Relaxed structures from a DFT study of the fcc Rh(111) / 12.4 F atoms per nm² / fcc Rh(111) junction

They can include metastable forms and reference structures, such as a clean host or a free molecule. Learned potentials proposed many of the starting structures, and made any amorphous part.

The stack (F7Rh93), relaxed in r2SCAN under constraints:
100
Lattice="8.0627 0 0 -4.0313 6.9825 0 0 0 35" pbc="T T F"
Rh 0 1.552 6.5
Rh 2.688 1.552 6.5
Rh 5.375 1.552 6.5
Rh -1.344 3.879 6.5
Rh 1.344 3.879 6.5
Rh 4.031 3.879 6.5
Rh -2.688 6.207 6.5
Rh 0 6.207 6.5
Rh 2.688 6.207 6.5
Rh 1.344 0.776 8.694
Rh 4.031 0.776 8.694
Rh 6.719 0.776 8.694
Rh 0 3.103 8.694
Rh 2.688 3.103 8.694
Rh 5.375 3.103 8.694
Rh -1.344 5.431 8.694
Rh 1.344 5.431 8.694
Rh 4.031 5.431 8.694
Rh 5.378 0 10.877
Rh 8.06 0 10.877
Rh -1.344 2.328 10.874
Rh 1.343 2.329 10.877
Rh 4.032 2.329 10.877
Rh -2.689 4.659 10.857
Rh 0.001 4.659 10.857
Rh 2.688 4.665 10.861
Rh -1.344 6.978 10.885
Rh -1.344 3.884 13.037
Rh -0.004 1.551 13.066
Rh 2.688 1.557 13.069
Rh 5.379 1.551 13.066
Rh 1.345 3.892 13.05
Rh 4.03 3.892 13.05
Rh -2.684 6.213 13.107
Rh -0.004 6.213 13.107
Rh 2.688 6.207 13.098
Rh 1.339 0.769 15.224
Rh 4.036 0.769 15.224
Rh 0.004 3.096 15.211
Rh 2.688 3.115 15.231
Rh 5.371 3.096 15.211
Rh -1.344 5.412 15.221
Rh 6.719 0.76 15.255
Rh 1.343 5.438 15.257
Rh 4.032 5.438 15.257
F -1.344 4.866 17.239
F 1.235 1.185 17.269
F 4.14 1.185 17.27
Rh -1.344 2.9 17.459
Rh 1.321 3.169 17.47
Rh 4.054 3.169 17.47
F 1.327 5.208 17.541
F 4.048 5.207 17.541
F 6.719 0.861 17.563
F -1.344 6.79 18.462
Rh 2.688 2.998 19.741
Rh 6.719 0.65 19.769
Rh 1.293 0.697 19.834
Rh 4.082 0.697 19.834
Rh 0.001 2.992 19.762
Rh 5.374 2.992 19.762
Rh 1.347 5.331 19.77
Rh 4.028 5.331 19.77
Rh -1.344 5.238 19.854
Rh 0.002 1.445 21.941
Rh 5.373 1.445 21.941
Rh 2.688 6.093 21.923
Rh 2.687 1.457 21.974
Rh -1.344 3.769 21.959
Rh 1.35 3.78 21.95
Rh 4.025 3.78 21.95
Rh -2.691 6.096 21.967
Rh 0.004 6.096 21.967
Rh 1.339 2.22 24.143
Rh 4.036 2.22 24.143
Rh 1.348 6.876 24.144
Rh 4.027 6.876 24.144
Rh 6.719 2.213 24.185
Rh -0.001 4.545 24.154
Rh 5.376 4.545 24.154
Rh 2.687 4.551 24.156
Rh -1.344 6.874 24.159
Rh 1.344 0.667 26.33
Rh 4.031 0.667 26.33
Rh 6.719 0.667 26.33
Rh 0 2.995 26.33
Rh 2.687 2.995 26.33
Rh 5.375 2.995 26.33
Rh -1.344 5.322 26.33
Rh 1.344 5.322 26.33
Rh 4.031 5.322 26.33
Rh 0 1.443 28.525
Rh 2.687 1.443 28.525
Rh 5.375 1.443 28.525
Rh -1.344 3.771 28.525
Rh 1.344 3.771 28.525
Rh 4.031 3.771 28.525
Rh -2.688 6.098 28.525
Rh 0 6.098 28.525
Rh 2.687 6.098 28.525

The stack (F7Rh92), relaxed in r2SCAN under constraints:
99
Lattice="8.0627 0 0 -4.0313 6.9825 0 0 0 35" pbc="T T F"
Rh 0 1.552 6.5
Rh 2.688 1.552 6.5
Rh 5.375 1.552 6.5
Rh -1.344 3.879 6.5
Rh 1.344 3.879 6.5
Rh 4.031 3.879 6.5
Rh -2.688 6.207 6.5
Rh 0 6.207 6.5
Rh 2.688 6.207 6.5
Rh 1.344 0.776 8.694
Rh 4.031 0.776 8.694
Rh 6.719 0.776 8.694
Rh 0 3.103 8.694
Rh 2.688 3.103 8.694
Rh 5.375 3.103 8.694
Rh -1.344 5.431 8.694
Rh 1.344 5.431 8.694
Rh 4.031 5.431 8.694
Rh 0.001 0 10.88
Rh 5.376 0.002 10.883
Rh 1.342 2.327 10.872
Rh 4.034 2.328 10.876
Rh 6.718 2.326 10.878
Rh -2.689 4.66 10.86
Rh -0.007 4.662 10.857
Rh 2.686 4.661 10.877
Rh -1.344 6.981 10.873
Rh 1.34 3.888 13.033
Rh -0.009 1.546 13.078
Rh 2.687 1.543 13.054
Rh 5.387 1.552 13.09
Rh -1.338 3.903 13.06
Rh 4.05 3.879 13.058
Rh -2.686 6.204 13.097
Rh -0.001 6.209 13.092
Rh 2.69 6.21 13.1
Rh 1.338 0.763 15.224
Rh 4.033 0.767 15.22
Rh -0.001 3.104 15.183
Rh 2.659 3.095 15.156
Rh 5.419 3.105 15.218
Rh 1.338 5.438 15.225
Rh 4.035 5.438 15.223
Rh 6.726 0.766 15.305
Rh -1.336 5.434 15.299
F 6.688 0.566 17.402
F 1.278 1.062 17.402
F 3.941 1.074 17.402
Rh 1.286 3.091 17.402
Rh 3.834 3.096 17.402
F 5.923 3.102 17.401
F 1.285 5.119 17.402
F 3.939 5.116 17.402
F -1.369 5.63 17.402
Rh 6.725 0.766 19.499
Rh -1.337 5.434 19.505
Rh 1.337 0.763 19.58
Rh 4.032 0.767 19.584
Rh -0.002 3.104 19.621
Rh 2.658 3.096 19.648
Rh 5.418 3.105 19.586
Rh 1.337 5.438 19.579
Rh 4.034 5.438 19.581
Rh -0.01 1.546 21.725
Rh 5.386 1.552 21.714
Rh -1.339 3.903 21.744
Rh 4.049 3.879 21.747
Rh -2.687 6.204 21.707
Rh -0.003 6.209 21.712
Rh 2.689 6.21 21.704
Rh 2.686 1.543 21.75
Rh 1.339 3.888 21.771
Rh 0 0.001 23.923
Rh 5.375 0.002 23.92
Rh 1.341 2.327 23.932
Rh 4.033 2.328 23.928
Rh 6.717 2.326 23.926
Rh -2.69 4.66 23.944
Rh -0.008 4.662 23.947
Rh 2.685 4.661 23.927
Rh -1.345 6.981 23.93
Rh 1.343 0.776 26.109
Rh 4.03 0.776 26.109
Rh 6.718 0.776 26.109
Rh -0.001 3.103 26.109
Rh 2.687 3.103 26.109
Rh 5.374 3.103 26.109
Rh -1.345 5.431 26.109
Rh 1.343 5.431 26.109
Rh 4.03 5.431 26.109
Rh -0.001 1.552 28.304
Rh 2.687 1.552 28.304
Rh 5.374 1.552 28.304
Rh -1.345 3.879 28.304
Rh 1.343 3.879 28.304
Rh 4.03 3.879 28.304
Rh -2.689 6.207 28.304
Rh -0.001 6.207 28.304
Rh 2.687 6.207 28.304

The stack (F7Rh92), relaxed in r2SCAN under constraints:
99
Lattice="8.0627 0 0 -4.0313 6.9825 0 0 0 35" pbc="T T F"
Rh 0 1.552 6.5
Rh 2.688 1.552 6.5
Rh 5.375 1.552 6.5
Rh -1.344 3.879 6.5
Rh 1.344 3.879 6.5
Rh 4.031 3.879 6.5
Rh -2.688 6.207 6.5
Rh 0 6.207 6.5
Rh 2.688 6.207 6.5
Rh 1.344 0.776 8.694
Rh 4.031 0.776 8.694
Rh 6.719 0.776 8.694
Rh 0 3.103 8.694
Rh 2.688 3.103 8.694
Rh 5.375 3.103 8.694
Rh -1.344 5.431 8.694
Rh 1.344 5.431 8.694
Rh 4.031 5.431 8.694
Rh 0.003 0.001 10.878
Rh 2.686 0.001 10.884
Rh -1.342 2.328 10.872
Rh 1.343 2.329 10.881
Rh 4.028 2.324 10.876
Rh -2.688 4.658 10.876
Rh 0.001 4.656 10.874
Rh 2.684 4.652 10.859
Rh 1.342 6.974 10.856
Rh 5.371 1.546 13.031
Rh 0.013 1.55 13.081
Rh 2.687 1.555 13.099
Rh -1.334 3.885 13.056
Rh 1.347 3.886 13.098
Rh 4.024 3.898 13.058
Rh -2.691 6.221 13.092
Rh 0.001 6.206 13.092
Rh 2.666 6.202 13.058
Rh 4.031 0.771 15.223
Rh 6.718 0.779 15.181
Rh 0.017 3.109 15.228
Rh 2.682 3.106 15.224
Rh 5.396 3.085 15.155
Rh -1.333 5.44 15.221
Rh 4.011 5.472 15.217
Rh 1.353 0.792 15.308
Rh 1.34 5.44 15.298
F 1.546 0.865 17.406
F 4.334 0.88 17.397
Rh 6.089 1.899 17.403
F -0.216 2.91 17.409
F 3.012 3.186 17.399
Rh 4.815 4.106 17.404
F -1.551 5.209 17.407
F 1.195 5.315 17.399
F 3.771 5.913 17.399
Rh 1.368 0.798 19.507
Rh 1.356 5.446 19.497
Rh 4.048 0.78 19.579
Rh 6.746 0.794 19.624
Rh 0.034 3.117 19.581
Rh 2.704 3.115 19.584
Rh -1.314 5.454 19.582
Rh 4.036 5.485 19.589
Rh 5.41 3.092 19.65
Rh 0.044 0.034 21.747
Rh 2.709 0.017 21.709
Rh 5.4 0.005 21.724
Rh 1.373 2.343 21.713
Rh 4.051 2.339 21.749
Rh -2.671 4.688 21.748
Rh 0.027 4.675 21.707
Rh 2.706 4.681 21.715
Rh -1.308 2.346 21.774
Rh 0.036 1.568 23.949
Rh 2.714 1.57 23.931
Rh 5.403 1.569 23.934
Rh -1.31 3.9 23.929
Rh 1.372 3.9 23.922
Rh 4.058 3.899 23.93
Rh -2.655 6.227 23.947
Rh 0.027 6.227 23.925
Rh 2.714 6.224 23.928
Rh 1.372 0.796 26.111
Rh 4.059 0.796 26.111
Rh 6.747 0.796 26.111
Rh 0.028 3.123 26.111
Rh 2.716 3.123 26.111
Rh 5.403 3.123 26.111
Rh -1.316 5.45 26.111
Rh 1.372 5.45 26.111
Rh 4.059 5.45 26.111
Rh 0.028 0.02 28.305
Rh 2.716 0.02 28.305
Rh 5.403 0.02 28.305
Rh -1.316 2.347 28.305
Rh 1.372 2.347 28.305
Rh 4.059 2.347 28.305
Rh -2.659 4.675 28.305
Rh 0.028 4.675 28.305
Rh 2.716 4.675 28.305

The stack (F7Rh91), relaxed in r2SCAN under constraints:
98
Lattice="8.0627 0 0 -4.0313 6.9825 0 0 0 35" pbc="T T F"
Rh 0 1.552 6.5
Rh 2.688 1.552 6.5
Rh 5.375 1.552 6.5
Rh -1.344 3.879 6.5
Rh 1.344 3.879 6.5
Rh 4.031 3.879 6.5
Rh -2.688 6.207 6.5
Rh 0 6.207 6.5
Rh 2.688 6.207 6.5
Rh 1.344 0.776 8.694
Rh 4.031 0.776 8.694
Rh 6.719 0.776 8.694
Rh 0 3.103 8.694
Rh 2.688 3.103 8.694
Rh 5.375 3.103 8.694
Rh -1.344 5.431 8.694
Rh 1.344 5.431 8.694
Rh 4.031 5.431 8.694
Rh 0 0 10.874
Rh 2.689 0.003 10.874
Rh 5.376 0 10.86
Rh -1.343 2.328 10.875
Rh 1.345 2.327 10.879
Rh 4.029 2.326 10.874
Rh -2.688 4.656 10.866
Rh 0.001 4.654 10.875
Rh 2.688 4.655 10.874
Rh -1.342 3.88 13.036
Rh 0.001 1.546 13.09
Rh 5.38 1.539 13.073
Rh 2.691 1.552 13.102
Rh 1.351 3.885 13.091
Rh 4.023 3.877 13.061
Rh -2.688 6.217 13.061
Rh 0.016 6.212 13.073
Rh 2.683 6.211 13.09
Rh 0.007 3.101 15.184
Rh 5.352 3.098 15.183
Rh 4.031 5.433 15.192
Rh -1.349 5.457 15.183
Rh 1.343 0.77 15.252
Rh 4.035 0.776 15.253
Rh 6.714 0.791 15.251
Rh 2.696 3.111 15.252
Rh 1.331 5.432 15.251
F 1.329 0.778 17.311
F 4.037 0.783 17.311
F 6.74 0.77 17.311
F 2.677 3.123 17.311
F -0.204 3.22 17.311
Rh -1.951 4.231 17.311
F 4.345 5.253 17.311
F 1.353 5.419 17.311
Rh 1.343 0.768 19.371
Rh 4.035 0.775 19.369
Rh 6.714 0.789 19.371
Rh 0.007 3.1 19.438
Rh 2.695 3.11 19.37
Rh 5.352 3.097 19.439
Rh 1.331 5.431 19.371
Rh 4.03 5.432 19.43
Rh -1.349 5.455 19.439
Rh 0.001 1.544 21.532
Rh 5.38 1.538 21.549
Rh 2.691 1.551 21.52
Rh 1.351 3.883 21.531
Rh 0.016 6.211 21.549
Rh 2.683 6.21 21.533
Rh -1.342 3.879 21.586
Rh 4.023 3.876 21.561
Rh -2.688 6.216 21.561
Rh 2.688 0.002 23.748
Rh -1.343 2.326 23.747
Rh 1.345 2.326 23.743
Rh 4.029 2.325 23.748
Rh 0.001 4.653 23.747
Rh 2.687 4.654 23.748
Rh -4.031 6.981 23.748
Rh 5.374 4.655 23.756
Rh 1.344 6.981 23.762
Rh 1.344 0.775 25.928
Rh 4.031 0.775 25.928
Rh 6.719 0.775 25.928
Rh 0 3.102 25.928
Rh 2.687 3.102 25.928
Rh 5.375 3.102 25.928
Rh -1.344 5.43 25.928
Rh 1.344 5.43 25.928
Rh 4.031 5.43 25.928
Rh 0 1.55 28.122
Rh 2.687 1.55 28.122
Rh 5.375 1.55 28.122
Rh -1.344 3.878 28.122
Rh 1.344 3.878 28.122
Rh 4.031 3.878 28.122
Rh -2.688 6.205 28.122
Rh 0 6.205 28.122
Rh 2.687 6.205 28.122

The stack (F7Rh92), relaxed in r2SCAN under constraints:
99
Lattice="8.0627 0 0 -4.0313 6.9825 0 0 0 35" pbc="T T F"
Rh 0 1.552 6.5
Rh 2.688 1.552 6.5
Rh 5.375 1.552 6.5
Rh -1.344 3.879 6.5
Rh 1.344 3.879 6.5
Rh 4.031 3.879 6.5
Rh -2.688 6.207 6.5
Rh 0 6.207 6.5
Rh 2.688 6.207 6.5
Rh 1.344 0.776 8.694
Rh 4.031 0.776 8.694
Rh 6.719 0.776 8.694
Rh 0 3.103 8.694
Rh 2.688 3.103 8.694
Rh 5.375 3.103 8.694
Rh -1.344 5.431 8.694
Rh 1.344 5.431 8.694
Rh 4.031 5.431 8.694
Rh -0.001 0.001 10.883
Rh 5.374 0.001 10.88
Rh -1.343 2.325 10.878
Rh 1.342 2.327 10.876
Rh 4.032 2.327 10.872
Rh -2.681 4.662 10.857
Rh 0.002 4.66 10.859
Rh 2.69 4.661 10.877
Rh -1.344 6.981 10.873
Rh 4.036 3.887 13.033
Rh 2.689 1.544 13.056
Rh 5.384 1.545 13.08
Rh -0.012 1.551 13.09
Rh -1.349 3.903 13.058
Rh 1.324 3.878 13.059
Rh -2.686 6.208 13.091
Rh -0.002 6.203 13.096
Rh 2.685 6.209 13.099
Rh 1.343 0.768 15.221
Rh 4.037 0.763 15.227
Rh -0.046 3.103 15.219
Rh 2.717 3.096 15.159
Rh 5.373 3.104 15.185
Rh 1.341 5.437 15.223
Rh 4.037 5.437 15.223
Rh 6.712 0.763 15.305
Rh -1.351 5.434 15.293
F 6.744 0.559 17.403
F 1.433 1.073 17.411
F 4.09 1.064 17.412
F -0.552 3.092 17.383
Rh 1.539 3.094 17.41
Rh 4.086 3.093 17.409
F 1.435 5.114 17.398
F 4.091 5.119 17.396
F -1.319 5.622 17.392
Rh 6.711 0.747 19.497
Rh -1.353 5.409 19.48
Rh 1.34 0.731 19.578
Rh 4.038 0.734 19.579
Rh -0.039 3.069 19.58
Rh 5.379 3.072 19.624
Rh 1.341 5.411 19.58
Rh 4.036 5.415 19.574
Rh 2.719 3.072 19.656
Rh -0.014 4.62 21.722
Rh 5.379 4.632 21.738
Rh -1.345 6.944 21.714
Rh 1.342 6.942 21.719
Rh 4.026 6.947 21.714
Rh 1.313 2.287 21.757
Rh 4.049 2.274 21.789
Rh 6.722 2.271 21.759
Rh 2.685 4.636 21.763
Rh 1.341 0.733 23.954
Rh 4.024 0.73 23.96
Rh 6.713 0.728 23.959
Rh -0.004 3.062 23.961
Rh 2.683 3.061 23.959
Rh 5.369 3.063 23.967
Rh -1.348 5.384 23.951
Rh 1.339 5.385 23.958
Rh 4.027 5.387 23.957
Rh -0.005 1.507 26.12
Rh 2.682 1.507 26.12
Rh 5.37 1.507 26.12
Rh -1.349 3.835 26.12
Rh 1.338 3.835 26.12
Rh 4.026 3.835 26.12
Rh -2.693 6.162 26.12
Rh -0.005 6.162 26.12
Rh 2.682 6.162 26.12
Rh 1.338 2.283 28.315
Rh 4.026 2.283 28.315
Rh 6.714 2.283 28.315
Rh -0.005 4.611 28.315
Rh 2.682 4.611 28.315
Rh 5.37 4.611 28.315
Rh -1.349 6.938 28.315
Rh 1.338 6.938 28.315
Rh 4.026 6.938 28.315

The stack (F7Rh92), relaxed in r2SCAN under constraints:
99
Lattice="8.0627 0 0 -4.0313 6.9825 0 0 0 35" pbc="T T F"
Rh 0 1.552 6.5
Rh 2.688 1.552 6.5
Rh 5.375 1.552 6.5
Rh -1.344 3.879 6.5
Rh 1.344 3.879 6.5
Rh 4.031 3.879 6.5
Rh -2.688 6.207 6.5
Rh 0 6.207 6.5
Rh 2.688 6.207 6.5
Rh 1.344 0.776 8.694
Rh 4.031 0.776 8.694
Rh 6.719 0.776 8.694
Rh 0 3.103 8.694
Rh 2.688 3.103 8.694
Rh 5.375 3.103 8.694
Rh -1.344 5.431 8.694
Rh 1.344 5.431 8.694
Rh 4.031 5.431 8.694
Rh 5.379 0.001 10.875
Rh 8.059 0.001 10.875
Rh -1.344 2.326 10.875
Rh 1.344 2.328 10.879
Rh 4.031 2.328 10.879
Rh -2.689 4.662 10.861
Rh 0.001 4.662 10.861
Rh 2.688 4.663 10.861
Rh -1.344 6.981 10.882
Rh -1.344 3.881 13.039
Rh 1.344 3.89 13.049
Rh 4.031 3.89 13.049
Rh -0.001 1.549 13.07
Rh 5.376 1.549 13.07
Rh 2.688 1.554 13.073
Rh -2.685 6.209 13.101
Rh -0.002 6.209 13.101
Rh 2.688 6.208 13.098
Rh 1.343 0.766 15.244
Rh 4.032 0.766 15.244
Rh 0.004 3.091 15.213
Rh 2.688 3.106 15.221
Rh 5.371 3.091 15.213
Rh -1.344 5.426 15.215
Rh 1.344 5.438 15.246
Rh 4.031 5.438 15.246
Rh 6.719 0.76 15.25
F -1.344 5.03 17.236
F 1.328 1.117 17.415
F 4.047 1.117 17.415
F 6.719 1.007 17.49
Rh -1.344 3.061 17.454
Rh 1.334 3.151 17.464
Rh 4.041 3.151 17.464
F 1.316 5.191 17.492
F 4.059 5.191 17.493
F -1.344 6.454 19.132
Rh 1.265 0.831 19.681
Rh 4.11 0.831 19.681
Rh 6.719 0.789 19.699
Rh 0.001 3.114 19.725
Rh 5.374 3.114 19.725
Rh 2.688 3.153 19.707
Rh 1.366 5.443 19.714
Rh 4.009 5.443 19.714
Rh -2.679 6.241 21.844
Rh -0.009 6.241 21.844
Rh 2.687 6.248 21.838
Rh -0.006 1.593 21.872
Rh 2.687 1.583 21.866
Rh 5.381 1.593 21.872
Rh 1.332 3.931 21.879
Rh 4.043 3.931 21.879
Rh -1.344 3.954 21.854
Rh -0.003 0.048 24.062
Rh 2.687 0.042 24.055
Rh 5.378 0.048 24.062
Rh -1.344 2.376 24.068
Rh 1.342 2.369 24.051
Rh 4.032 2.369 24.051
Rh -2.685 4.708 24.059
Rh -0.002 4.708 24.059
Rh 2.687 4.706 24.067
Rh 1.344 0.819 26.234
Rh 4.031 0.819 26.234
Rh 6.719 0.819 26.234
Rh 0 3.146 26.234
Rh 2.687 3.146 26.234
Rh 5.375 3.146 26.234
Rh -1.344 5.474 26.234
Rh 1.344 5.474 26.234
Rh 4.031 5.474 26.234
Rh 0 1.595 28.428
Rh 2.687 1.595 28.428
Rh 5.375 1.595 28.428
Rh -1.344 3.922 28.428
Rh 1.344 3.922 28.428
Rh 4.031 3.922 28.428
Rh -2.688 6.25 28.428
Rh 0 6.25 28.428
Rh 2.687 6.25 28.428

The stack (F7Rh92), relaxed in r2SCAN under constraints:
99
Lattice="8.0627 0 0 -4.0313 6.9825 0 0 0 35" pbc="T T F"
Rh 0 1.552 6.5
Rh 2.688 1.552 6.5
Rh 5.375 1.552 6.5
Rh -1.344 3.879 6.5
Rh 1.344 3.879 6.5
Rh 4.031 3.879 6.5
Rh -2.688 6.207 6.5
Rh 0 6.207 6.5
Rh 2.688 6.207 6.5
Rh 1.344 0.776 8.694
Rh 4.031 0.776 8.694
Rh 6.719 0.776 8.694
Rh 0 3.103 8.694
Rh 2.688 3.103 8.694
Rh 5.375 3.103 8.694
Rh -1.344 5.431 8.694
Rh 1.344 5.431 8.694
Rh 4.031 5.431 8.694
Rh -0.001 0.001 10.881
Rh 5.376 0.001 10.881
Rh 1.344 2.329 10.876
Rh 4.031 2.329 10.876
Rh 6.719 2.325 10.874
Rh 0.004 4.66 10.858
Rh 2.688 4.662 10.87
Rh 5.371 4.66 10.858
Rh -1.344 6.981 10.873
Rh -1.344 3.905 13.033
Rh -0.01 1.547 13.081
Rh 2.687 1.543 13.057
Rh 5.385 1.547 13.081
Rh 1.321 3.868 13.067
Rh 4.054 3.868 13.068
Rh -2.685 6.207 13.09
Rh -0.003 6.207 13.09
Rh 2.687 6.202 13.091
Rh 1.34 0.762 15.223
Rh 4.035 0.762 15.223
Rh -0.013 3.12 15.214
Rh 2.688 3.092 15.173
Rh 5.388 3.12 15.218
Rh 1.345 5.44 15.222
Rh 4.03 5.44 15.222
Rh 6.718 0.727 15.288
Rh -1.344 5.459 15.27
F -1.331 3.041 16.935
F 6.716 0.488 17.398
F 1.341 1.051 17.401
F 4.03 1.051 17.401
Rh 1.394 3.078 17.412
Rh 3.978 3.079 17.412
F 1.343 5.105 17.395
F 4.029 5.105 17.395
F -1.346 5.639 17.382
Rh 6.716 0.747 19.481
Rh -1.347 5.395 19.469
Rh 1.334 0.734 19.565
Rh 4.035 0.734 19.565
Rh -0.029 3.068 19.57
Rh 2.685 3.076 19.634
Rh 5.398 3.068 19.569
Rh 1.336 5.404 19.566
Rh 4.033 5.404 19.566
Rh 1.326 2.283 21.742
Rh 4.044 2.283 21.742
Rh 6.716 2.261 21.726
Rh -0.014 4.617 21.697
Rh 2.685 4.624 21.73
Rh 5.384 4.617 21.697
Rh -1.347 6.94 21.681
Rh 1.343 6.944 21.69
Rh 4.027 6.944 21.69
Rh -0.005 1.508 23.928
Rh 2.685 1.509 23.901
Rh 5.375 1.508 23.928
Rh -1.347 3.844 23.908
Rh 1.339 3.842 23.912
Rh 4.03 3.842 23.912
Rh -2.69 6.165 23.901
Rh -0.003 6.165 23.901
Rh 2.685 6.17 23.911
Rh 1.341 0.738 26.089
Rh 4.029 0.738 26.089
Rh 6.716 0.738 26.089
Rh -0.003 3.066 26.089
Rh 2.685 3.066 26.089
Rh 5.372 3.066 26.089
Rh -1.347 5.393 26.089
Rh 1.341 5.393 26.089
Rh 4.029 5.393 26.089
Rh 1.341 2.29 28.283
Rh 4.029 2.29 28.283
Rh 6.716 2.29 28.283
Rh -0.003 4.617 28.283
Rh 2.685 4.617 28.283
Rh 5.372 4.617 28.283
Rh -1.347 6.945 28.283
Rh 1.341 6.945 28.283
Rh 4.029 6.945 28.283

The stack (F7Rh90), relaxed in r2SCAN under constraints:
97
Lattice="8.0627 0 0 -4.0313 6.9825 0 0 0 35" pbc="T T F"
Rh 0 1.552 6.5
Rh 2.688 1.552 6.5
Rh 5.375 1.552 6.5
Rh -1.344 3.879 6.5
Rh 1.344 3.879 6.5
Rh 4.031 3.879 6.5
Rh -2.688 6.207 6.5
Rh 0 6.207 6.5
Rh 2.688 6.207 6.5
Rh 1.344 0.776 8.694
Rh 4.031 0.776 8.694
Rh 6.719 0.776 8.694
Rh 0 3.103 8.694
Rh 2.688 3.103 8.694
Rh 5.375 3.103 8.694
Rh -1.344 5.431 8.694
Rh 1.344 5.431 8.694
Rh 4.031 5.431 8.694
Rh -0.001 0.001 10.877
Rh 2.682 0.002 10.871
Rh 5.374 0.001 10.872
Rh 1.346 2.329 10.873
Rh 4.031 2.326 10.865
Rh 6.717 2.325 10.878
Rh 0.005 4.659 10.878
Rh 2.692 4.657 10.87
Rh 5.375 4.651 10.879
Rh 2.687 1.551 13.043
Rh -0.001 1.55 13.092
Rh 5.385 1.558 13.067
Rh -1.35 3.882 13.094
Rh 1.332 3.88 13.068
Rh 4.033 3.892 13.068
Rh -2.686 6.214 13.091
Rh 0.005 6.199 13.072
Rh 2.689 6.208 13.089
Rh 1.362 0.795 15.231
Rh 4.031 0.783 15.171
Rh 6.709 0.776 15.223
Rh 0.003 3.101 15.225
Rh 2.692 3.097 15.172
Rh 5.352 3.102 15.23
Rh -1.338 5.442 15.224
Rh 1.345 5.43 15.23
Rh 4.032 5.429 15.225
F 6.481 0.72 17.256
F 1.719 1.109 17.257
F 4.894 2.933 17.256
F -0.207 3.057 17.256
F 1.53 5.109 17.256
F -1.161 5.63 17.257
F 4.183 5.574 17.256
Rh 1.358 0.791 19.282
Rh 4.027 0.779 19.342
Rh 6.705 0.772 19.289
Rh 0 3.098 19.288
Rh 2.688 3.093 19.34
Rh 5.348 3.098 19.282
Rh -1.341 5.438 19.289
Rh 1.341 5.427 19.283
Rh 4.028 5.425 19.287
Rh -0.004 1.547 21.42
Rh 5.381 1.554 21.445
Rh -1.354 3.878 21.418
Rh 1.328 3.876 21.444
Rh 4.03 3.888 21.444
Rh -2.69 6.21 21.421
Rh 0.001 6.195 21.441
Rh 2.685 6.204 21.423
Rh 2.683 1.547 21.469
Rh 1.342 2.325 23.64
Rh 4.027 2.322 23.647
Rh 6.713 2.321 23.635
Rh 5.371 4.647 23.633
Rh 0.001 4.655 23.635
Rh 2.688 4.653 23.642
Rh -1.353 6.981 23.642
Rh 1.339 6.979 23.64
Rh 4.026 6.979 23.635
Rh 1.34 0.772 25.818
Rh 4.027 0.772 25.818
Rh 6.715 0.772 25.818
Rh -0.004 3.099 25.818
Rh 2.684 3.099 25.818
Rh 5.371 3.099 25.818
Rh -1.348 5.427 25.818
Rh 1.34 5.427 25.818
Rh 4.028 5.427 25.818
Rh -0.004 1.548 28.012
Rh 2.684 1.548 28.012
Rh 5.371 1.548 28.012
Rh -1.348 3.875 28.012
Rh 1.34 3.875 28.012
Rh 4.028 3.875 28.012
Rh -2.691 6.203 28.012
Rh -0.004 6.203 28.012
Rh 2.684 6.203 28.012

The stack (F7Rh91), relaxed in r2SCAN under constraints:
98
Lattice="8.0627 0 0 -4.0313 6.9825 0 0 0 35" pbc="T T F"
Rh 0 1.552 6.5
Rh 2.688 1.552 6.5
Rh 5.375 1.552 6.5
Rh -1.344 3.879 6.5
Rh 1.344 3.879 6.5
Rh 4.031 3.879 6.5
Rh -2.688 6.207 6.5
Rh 0 6.207 6.5
Rh 2.688 6.207 6.5
Rh 1.344 0.776 8.694
Rh 4.031 0.776 8.694
Rh 6.719 0.776 8.694
Rh 0 3.103 8.694
Rh 2.688 3.103 8.694
Rh 5.375 3.103 8.694
Rh -1.344 5.431 8.694
Rh 1.344 5.431 8.694
Rh 4.031 5.431 8.694
Rh 0 0.002 10.853
Rh 2.688 0.001 10.852
Rh 1.345 2.326 10.859
Rh 4.031 2.326 10.851
Rh 6.717 2.327 10.857
Rh -2.686 4.653 10.856
Rh -0.001 4.656 10.857
Rh 2.685 4.654 10.853
Rh 1.345 6.982 10.856
Rh 2.69 1.55 13.029
Rh -0.004 1.546 13.094
Rh 5.391 1.557 13.061
Rh -1.337 3.875 13.105
Rh 1.347 3.886 13.094
Rh 4.036 3.9 13.068
Rh -2.703 6.193 13.068
Rh 0.004 6.192 13.061
Rh 2.7 6.2 13.092
Rh 1.343 2.33 15.201
Rh 4.055 2.329 15.188
Rh -1.333 6.964 15.189
Rh 1.359 6.975 15.197
Rh 6.717 2.32 15.275
Rh 2.703 4.636 15.269
Rh -2.679 4.652 15.273
Rh 0.007 4.661 15.274
Rh -4.005 6.981 15.27
F -0.004 0.012 17.323
F 5.127 0.144 17.32
Rh 3.371 1.158 17.319
F 1.614 2.174 17.318
F -1.324 2.31 17.329
F 0.027 4.647 17.329
F -2.678 4.652 17.326
F 2.677 4.657 17.323
Rh 0.011 0.002 19.383
Rh 1.344 2.327 19.449
Rh 6.709 2.323 19.388
Rh 2.692 4.645 19.384
Rh -2.682 4.651 19.386
Rh -0.001 4.666 19.388
Rh 1.351 6.978 19.446
Rh 4.031 2.344 19.453
Rh -1.359 6.974 19.453
Rh 6.729 0.776 21.545
Rh 1.349 5.421 21.545
Rh 4.039 5.426 21.536
Rh 1.34 0.767 21.573
Rh 4.037 0.772 21.6
Rh -0.001 3.103 21.55
Rh 2.692 3.108 21.573
Rh 5.397 3.105 21.568
Rh -1.335 5.411 21.568
Rh 0.005 1.545 23.763
Rh 2.691 1.547 23.771
Rh 5.38 1.545 23.762
Rh -1.338 3.873 23.778
Rh 1.349 3.874 23.763
Rh 4.036 3.877 23.763
Rh -2.685 6.2 23.764
Rh 0.006 6.202 23.762
Rh 2.693 6.201 23.757
Rh -1.339 2.322 25.942
Rh 1.348 2.322 25.942
Rh 4.036 2.322 25.942
Rh -2.683 4.649 25.942
Rh 0.005 4.649 25.942
Rh 2.692 4.649 25.942
Rh -4.027 6.977 25.942
Rh -1.339 6.977 25.942
Rh 1.348 6.977 25.942
Rh 1.348 0.77 28.137
Rh 4.036 0.77 28.137
Rh 6.723 0.77 28.137
Rh 0.005 3.098 28.137
Rh 2.692 3.098 28.137
Rh 5.38 3.098 28.137
Rh -1.339 5.425 28.137
Rh 1.348 5.425 28.137
Rh 4.036 5.425 28.137
